Relaxed structures from a DFT study of the aqueous equilibrium [Y(NH3)(H2O)7]³⁺ ⇌ [Y(NH3)(OH)(H2O)6]²⁺ + H⁺

They can include metastable forms and fragments. Learned potentials proposed many of the starting structures.

A dissolved species (17 H, 1 N, 7 O and 1 Y atoms, charge +3, singlet), relaxed in B3LYP-D4 in a continuum of water:
26
pbc="F F F"
Y -0.044 0.02 0.024
N -0.124 0.745 -2.338
H -0.929 1.353 -2.512
H 0.702 1.277 -2.625
H -0.206 -0.036 -2.994
O 0.233 2.414 0.018
O -0.696 -1.745 1.547
O -2.128 -0.756 -0.898
O -1.802 0.981 1.341
O 0.585 -2.032 -1.039
O 1.245 0.359 2.027
O 2.272 0.261 -0.606
H 0.827 0.163 2.881
H 0.135 2.893 0.856
H -1.554 1.605 2.043
H 0.009 -2.808 -0.954
H -0.855 -1.526 2.479
H 2.946 0.048 0.06
H -2.118 -1.297 -1.705
H -2.716 -1.222 -0.282
H -2.456 0.385 1.739
H 2.594 -0.121 -1.438
H 1.051 2.752 -0.381
H -0.168 -2.56 1.552
H 1.493 -2.358 -0.939
H 1.706 1.205 2.145

A dissolved species (19 H, 1 N, 8 O and 1 Y atoms, charge +3, singlet), relaxed in B3LYP-D4 in a continuum of water:
29
pbc="F F F"
Y -0.056 0.018 -0.075
N 1.334 -1.151 1.633
H 1.3 -0.665 2.534
H 0.997 -2.101 1.811
H 2.324 -1.239 1.39
O 1.92 1.42 0.454
O -0.544 1.593 1.704
O -2.409 0.461 -0.487
O 1.857 -0.754 -1.372
O -0.611 -2.292 -0.558
O -0.592 -0.325 -2.468
O -1.569 -0.943 1.67
O -0.092 2.19 -1.208
H 2.778 1.039 0.699
H 2.118 2.076 -0.233
H 0.046 2.362 1.744
H -1.446 1.94 1.785
H -2.954 0.318 0.304
H -2.668 1.325 -0.845
H 2.745 -0.704 -0.985
H 1.799 -1.628 -1.789
H -0.321 -3.041 -0.014
H -0.468 -2.556 -1.481
H -1.462 -0.023 -2.773
H 0.046 -0.001 -3.123
H -1.68 -1.905 1.722
H -1.428 -0.648 2.584
H -0.275 2.965 -0.653
H -0.688 2.268 -1.97

A dissolved species (15 H, 1 N, 6 O and 1 Y atoms, charge +3, singlet), relaxed in B3LYP-D4 in a continuum of water:
23
pbc="F F F"
Y -0.02 0.076 0.015
N 2.159 -0.004 -1.106
H 2.846 0.6 -0.646
H 2.118 0.299 -2.084
H 2.562 -0.946 -1.115
O -2.032 0.723 -1.041
O -1.561 -1.348 1.139
O -0.215 -1.726 -1.5
O -0.532 1.342 1.94
O 1.388 -1.019 1.575
O 0.468 2.321 -0.556
H -0.132 3.025 -0.26
H 1.045 -1.206 2.464
H 0.067 -1.666 -2.428
H -2.47 -1.433 0.809
H -0.852 0.902 2.744
H -2.404 1.606 -0.879
H 0.724 2.556 -1.463
H -2.787 0.114 -1.072
H -1.287 -2.241 1.407
H 0.03 2.077 2.234
H 1.912 -1.796 1.322
H -1.027 -2.257 -1.499

A dissolved species (17 H, 1 N, 7 O and 1 Y atoms, charge +3, singlet), relaxed in B3LYP-D4 in a continuum of water:
26
pbc="F F F"
Y -0.042 0.02 0.025
N -0.167 0.751 -2.334
H -0.97 1.368 -2.489
H 0.658 1.277 -2.633
H -0.269 -0.025 -2.994
O 0.263 2.411 0.017
O -0.698 -1.737 1.554
O -2.151 -0.739 -0.858
O -1.756 1.006 1.382
O 0.559 -2.036 -1.042
O 1.288 0.337 2
O 2.259 0.255 -0.656
H 0.896 0.126 2.863
H 0.159 2.898 0.85
H -1.482 1.592 2.106
H -0.02 -2.81 -0.949
H -0.838 -1.521 2.49
H 2.946 0.032 -0.008
H -2.173 -1.248 -1.684
H -2.711 -1.231 -0.236
H -2.435 0.424 1.76
H 2.559 -0.125 -1.497
H 1.094 2.732 -0.37
H -0.193 -2.566 1.545
H 1.467 -2.368 -0.959
H 1.756 1.179 2.117

A dissolved species with 12 outer waters (41 H, 1 N, 19 O and 1 Y atoms, charge +3, singlet), relaxed in B3LYP-D4 in a continuum of water:
62
pbc="F F F"
Y -0.175 0.267 -0.869
N -0.69 0.582 -3.28
H -1.565 1.1 -3.387
H 0.023 1.116 -3.784
H -0.806 -0.298 -3.785
O -0.355 2.633 -1.336
O -0.291 -1.432 0.845
O -2.222 -0.966 -1.341
O -1.86 1.196 0.55
O 0.648 -1.731 -1.972
O 1.162 1.075 0.997
O 2.065 0.763 -1.747
H 0.766 0.838 1.869
H -0.65 3.177 -0.572
H -1.652 2.104 0.86
H -0.024 -2.452 -1.992
H -0.101 -1.124 1.76
H 2.735 0.388 -1.129
H -2.06 -1.935 -1.4
H -2.897 -0.86 -0.652
H -2.216 0.73 1.35
H 2.232 0.33 -2.622
H 0.488 3.05 -1.624
H 0.089 -2.341 0.752
H 1.439 -2.125 -1.524
H 1.403 2.035 1.041
O 0.6 -3.965 0.454
H 0.726 -4.556 1.212
H 1.499 -3.73 0.125
O -0.972 3.779 1.091
H -1.409 4.639 1.177
H -0.009 3.935 1.224
O -2.733 0.002 2.816
H -3.512 0.355 3.309
H -2.964 -0.903 2.503
O 1.774 3.721 0.991
H 2.495 4.057 1.545
H 2.074 3.805 0.055
O 2.237 3.483 -1.698
H 2.396 2.518 -1.827
H 2.718 3.947 -2.399
O -1.312 -3.573 -1.514
H -0.758 -3.935 -0.786
H -1.563 -4.323 -2.075
O 2.787 -2.763 -0.636
H 3.127 -1.943 -0.2
H 3.525 -3.126 -1.149
O 2.155 -0.676 -4.062
H 1.573 -1.267 -3.536
H 2.959 -1.192 -4.228
O 3.43 -0.322 0.381
H 2.694 0.159 0.829
H 4.254 -0.013 0.786
O -0.06 -0.012 3.175
H -1.045 0.05 3.25
H 0.28 -0.258 4.048
O -4.912 0.994 4.179
H -4.993 1.96 4.13
H -4.884 0.801 5.13
O -2.898 -2.399 1.506
H -2.76 -3.216 2.009
H -2.007 -2.152 1.176

A dissolved species with 12 outer waters (43 H, 1 N, 20 O and 1 Y atoms, charge +3, singlet), relaxed in B3LYP-D4 in a continuum of water:
65
pbc="F F F"
Y 0.324 -0.401 0.415
N 1.432 -1.61 2.288
H 0.788 -2.03 2.96
H 1.995 -2.366 1.897
H 2.065 -1.014 2.825
O 2.581 0.435 0.38
O 0.532 1.19 2.333
O -1.958 0.04 -0.605
O 2.038 -2.132 -0.505
O -0.556 -2.601 0.229
O 0.445 -0.302 -2.013
O -1.529 -0.688 2.079
O 0.111 2.037 -0.36
H 3.182 0.063 -0.308
H 2.689 1.396 0.297
H 1.365 1.724 2.387
H -0.174 1.875 2.269
H -2.556 0.505 0.023
H -1.891 0.648 -1.377
H 2.748 -1.729 -1.045
H 1.618 -2.794 -1.093
H -1.473 -2.813 0.515
H -0.331 -3.188 -0.529
H -0.144 -0.924 -2.506
H 1.335 -0.451 -2.365
H -2.123 -1.455 1.939
H -1.259 -0.684 3.028
H -0.445 2.538 0.284
H -0.372 2.095 -1.213
O 3.358 1.913 -2.759
H 3.07 2.41 -1.958
H 2.586 1.912 -3.344
O 3.946 -0.54 -1.772
H 4.907 -0.655 -1.738
H 3.782 0.325 -2.234
O -3.344 1.265 1.463
H -4.274 1.166 1.717
H -2.842 0.568 1.945
O -1.195 -2.102 -3.288
H -1.401 -2.018 -4.231
H -2.061 -2.148 -2.815
O -1.36 3.078 1.689
H -2.234 2.622 1.676
H -1.503 3.972 2.032
O -0.393 -0.227 4.525
H 0.074 0.401 3.927
H -0.918 0.329 5.12
O 0.418 -3.846 -1.986
H 0.369 -4.787 -2.209
H -0.154 -3.364 -2.631
O 2.518 3.236 -0.41
H 2.547 4.195 -0.553
H 1.563 2.971 -0.457
O -1.574 1.941 -2.579
H -1.249 1.677 -3.455
H -2.232 2.634 -2.741
O -3.381 -2.047 -1.583
H -4.221 -1.747 -1.963
H -2.94 -1.232 -1.23
O -3.142 -2.768 1.092
H -3.483 -2.644 0.177
H -3.523 -3.595 1.422
O 2.689 2.885 2.445
H 2.451 3.667 2.965
H 2.708 3.193 1.514

A dissolved species (16 H, 1 N, 7 O and 1 Y atoms, charge +2, singlet), relaxed in B3LYP-D4 in a continuum of water:
25
pbc="F F F"
Y 0.028 -0.155 -0.071
N -0.433 0.997 -2.229
H -1.434 1.14 -2.388
H -0.084 0.48 -3.04
H 0.001 1.923 -2.269
O -0.886 -0.631 2.124
O 1.852 -1.106 1.293
O 0.158 -2.128 -0.96
O 2.172 0.2 -1.231
O -1.564 1.696 0.405
O 1.194 1.728 0.982
O -2.247 -0.915 -0.603
H 1.959 -0.788 2.204
H -2.467 1.626 0.057
H -1.851 -0.66 2.222
H 2.882 -0.218 -0.717
H -2.945 -0.833 0.065
H 2.14 1.632 1.175
H 1.023 -2.524 -1.132
H 1.857 -2.074 1.353
H 2.249 -0.178 -2.122
H 0.806 2.123 1.779
H -1.668 1.939 1.338
H -2.194 -1.86 -0.82
H -0.549 -1.414 2.587

A dissolved species (14 H, 1 N, 6 O and 1 Y atoms, charge +2, singlet), relaxed in B3LYP-D4 in a continuum of water:
22
pbc="F F F"
Y 0.045 -0.1 -0.277
N 2.392 0.164 -1.04
H 2.444 0.774 -1.861
H 2.805 -0.73 -1.319
H 3.023 0.568 -0.342
O -2.071 0.989 -0.72
O -1.458 -1.862 0.431
O -0.217 -0.932 -2.218
O -0.523 0.618 1.983
O 1.352 -1.633 1.028
O 0.482 2.266 -0.378
H 1.252 2.653 0.069
H 2.165 -1.348 1.477
H -1.011 -1.266 -2.653
H -2.021 -1.695 1.204
H -0.842 -0.046 2.615
H -2.633 1.209 0.041
H -0.257 2.87 -0.199
H -2.656 0.543 -1.353
H -2.047 -2.228 -0.248
H -1.108 1.385 2.097
H 0.884 -2.199 1.663

A dissolved species (12 H, 1 N, 5 O and 1 Y atoms, charge +2, singlet), relaxed in B3LYP-D4 in a continuum of water:
19
pbc="F F F"
Y 0.397 -0.007 -0.174
N -0.23 2.21 0.685
H -0.396 2.878 -0.074
H -1.077 2.211 1.261
H 0.515 2.61 1.263
O 1.198 -0.544 1.975
O -0.761 0.246 -2.203
O 0.461 -2.353 -0.576
O 2.206 0.662 -0.925
O -1.794 -0.519 0.694
H -0.323 0.371 -3.06
H -2.229 -1.355 0.461
H 0.094 -2.722 -1.396
H 0.682 -1.035 2.635
H 3.01 1.055 -1.278
H 0.251 -2.991 0.124
H 2.133 -0.708 2.175
H -1.631 -0.141 -2.389
H -2.507 0.132 0.8

A dissolved species (16 H, 1 N, 7 O and 1 Y atoms, charge +2, singlet), relaxed in B3LYP-D4 in a continuum of water:
25
pbc="F F F"
Y 0.065 0.136 0.002
N -0.355 0.652 2.416
H 0.507 0.885 2.916
H -0.971 1.463 2.51
H -0.796 -0.11 2.938
O -2.03 -1.064 0.49
O -0.011 -2.078 -1.123
O 1.098 2.03 0.203
O 2.157 -0.332 -1.278
O -1.849 1.689 0.003
O 1.348 -1.421 1.348
O -0.53 0.572 -2.312
H 2.95 -0.374 -0.719
H -2.583 1.495 -0.6
H -0.006 0.142 -3.007
H 0.715 -2.167 -1.761
H 1.834 2.24 -0.386
H 1.984 -1.088 2
H -1.975 -2.003 0.729
H -1.594 2.606 -0.186
H 1.81 -2.128 0.87
H -0.818 -2.304 -1.613
H -0.628 1.496 -2.59
H 2.358 0.341 -1.948
H -2.681 -0.678 1.097

A dissolved species with 12 outer waters (40 H, 1 N, 19 O and 1 Y atoms, charge +2, singlet), relaxed in B3LYP-D4 in a continuum of water:
61
pbc="F F F"
Y -0.626 -0.247 0.129
N -1.646 0.119 2.394
H -0.966 0.071 3.156
H -2.085 1.039 2.456
H -2.374 -0.565 2.609
O -2.663 -1.605 0.071
O -0.326 -2.27 -1.261
O 0.297 1.692 0.861
O 1.726 -0.451 -0.472
O -2.56 1.276 -0.203
O 0.215 -1.945 1.621
O -0.545 0.509 -2.177
H 2.364 -0.663 0.247
H -2.93 1.149 -1.111
H 0.012 -0.058 -2.766
H 0.188 -2.091 -2.081
H 1.146 1.865 0.431
H 0.666 -1.565 2.418
H -2.545 -2.403 0.642
H -2.258 2.213 -0.16
H 0.882 -2.565 1.227
H -1.173 -2.635 -1.557
H -0.264 1.447 -2.318
H 2.081 0.355 -0.912
H -3.466 -1.152 0.415
O -1.959 -3.642 1.764
H -1.151 -3.096 1.906
H -2.428 -3.63 2.612
O 2.239 -3.551 0.744
H 2.252 -3.608 -0.224
H 2.869 -2.828 0.963
O -1.149 3.602 -0.062
H -1.221 4.379 0.51
H -0.54 2.928 0.408
O -4.73 0.039 0.963
H -4.051 0.7 0.7
H -4.77 0.091 1.93
O 0.939 -1.316 -3.536
H 0.668 -1.571 -4.43
H 1.849 -0.924 -3.621
O 0.251 3.111 -2.326
H -0.268 3.489 -1.571
H 0.084 3.678 -3.093
O 1.654 -0.737 3.585
H 1.721 -1.04 4.502
H 1.404 0.229 3.617
O 0.903 1.828 3.416
H 0.675 1.824 2.43
H 1.629 2.462 3.513
O -3.238 0.589 -2.762
H -3.453 1.286 -3.4
H -2.257 0.503 -2.793
O 2.606 1.832 -1.756
H 1.825 2.399 -1.967
H 3.257 2.413 -1.336
O 3.436 -1.203 1.569
H 4.337 -0.874 1.703
H 2.935 -1.005 2.398
O 3.314 -0.029 -3.674
H 3.148 0.679 -3.008
H 4.07 -0.528 -3.329

A dissolved species with 12 outer waters (38 H, 1 N, 18 O and 1 Y atoms, charge +2, singlet), relaxed in B3LYP-D4 in a continuum of water:
58
pbc="F F F"
Y 0.359 0.096 0.483
N 2.362 1.141 1.515
H 2.474 0.808 2.475
H 2.322 2.162 1.564
H 3.228 0.906 1.02
O -1.66 0.695 -0.609
O -1.28 -1.359 1.537
O 0.611 -1.189 -1.32
O -0.539 1.411 2.299
O 1.699 -1.683 1.357
O 0.832 2.046 -0.809
H 1.781 2.304 -0.971
H 2.383 -1.894 0.682
H 0.283 -0.895 -2.188
H -2.11 -0.852 1.682
H -1.471 1.159 2.489
H -2.277 1.382 -0.267
H 0.388 2.096 -1.7
H -2.196 0.029 -1.096
H -1.461 -2.059 0.862
H -0.575 2.349 2
H 1.33 -2.562 1.634
O 3.401 2.68 -1.248
H 3.555 2.894 -2.18
H 3.896 1.838 -1.084
O 0.826 -4.096 2.231
H 0.319 -4.581 1.562
H 0.153 -3.786 2.885
O -2.85 -1.285 -2.087
H -2.447 -2.058 -1.619
H -3.793 -1.48 -2.195
O -0.252 2.197 -3.266
H -1.064 2.724 -3.281
H -0.533 1.279 -3.506
O 3.109 -1.856 -1.025
H 3.378 -2.645 -1.518
H 2.157 -1.642 -1.295
O -0.631 3.736 0.852
H -0.045 3.292 0.194
H -0.268 4.623 0.995
O -1.258 -2.948 -0.67
H -1.016 -3.879 -0.782
H -0.465 -2.395 -0.962
O -3.17 0.527 2.283
H -3.796 0.525 3.022
H -3.411 1.29 1.713
O 4.619 0.349 -0.564
H 5.539 0.204 -0.829
H 4.132 -0.48 -0.806
O -3.156 2.682 0.537
H -3.789 3.198 0.016
H -2.358 3.25 0.652
O -0.947 -2.813 3.882
H -1.786 -3.254 4.085
H -1.141 -2.234 3.109
O -0.855 -0.413 -3.764
H -1.666 -0.752 -3.318
H -0.866 -0.782 -4.659

A dissolved species with 12 outer waters (42 H, 1 N, 20 O and 1 Y atoms, charge +2, singlet), relaxed in B3LYP-D4 in a continuum of water:
64
pbc="F F F"
Y 0.236 0.119 0.63
N 0.413 0.89 3.018
H 0.038 1.831 3.147
H -0.069 0.288 3.688
H 1.392 0.928 3.308
O -1.65 -0.793 1.798
O -0.552 -1.83 -0.558
O 1.778 1.772 0.735
O 2.253 -0.619 -0.746
O -1.416 1.949 0.803
O 1.396 -1.592 1.859
O -0.308 0.839 -1.632
H 2.987 -0.551 -0.101
H -2.13 1.763 0.154
H -0.005 0.244 -2.362
H 0.019 -2.278 -1.205
H 2.099 2.03 -0.141
H 2.312 -1.279 1.994
H -2.192 -1.583 1.564
H -1.068 2.847 0.566
H 1.465 -2.481 1.413
H -1.462 -1.835 -0.937
H 0.041 1.739 -1.859
H 2.453 0.064 -1.438
H -2.214 -0.19 2.331
O 3.674 0.082 1.574
H 3.07 0.848 1.344
H 4.552 0.453 1.744
O 1.546 3.996 2.04
H 1.699 3.109 1.563
H 2.379 4.484 1.962
O -3.095 -2.987 1.027
H -3.945 -3.171 1.455
H -3.307 -2.637 0.129
O -1.088 -4.897 1.178
H -1.356 -5.646 0.625
H -1.819 -4.241 1.09
O 2.664 1.159 -2.789
H 2.146 1.954 -2.551
H 2.049 0.624 -3.331
O -3.17 -1.749 -1.391
H -3.438 -2.079 -2.261
H -3.268 -0.765 -1.42
O -2.991 0.969 -1.302
H -3.474 1.54 -1.919
H -2.054 0.95 -1.621
O 1.47 -4.004 0.647
H 1.519 -3.776 -0.302
H 0.546 -4.328 0.786
O 0.791 3.272 -2.118
H 0.433 3.768 -1.339
H 0.489 3.757 -2.9
O 1.65 -2.849 -2.067
H 2.104 -2.103 -1.597
H 2.338 -3.368 -2.51
O -0.302 4.352 0.15
H -0.81 5.176 0.18
H 0.381 4.407 0.874
O -2.853 1.339 3.092
H -3.798 1.5 2.951
H -2.401 1.78 2.337
O 0.696 -0.708 -3.65
H 0.178 -0.918 -4.441
H 0.974 -1.57 -3.266
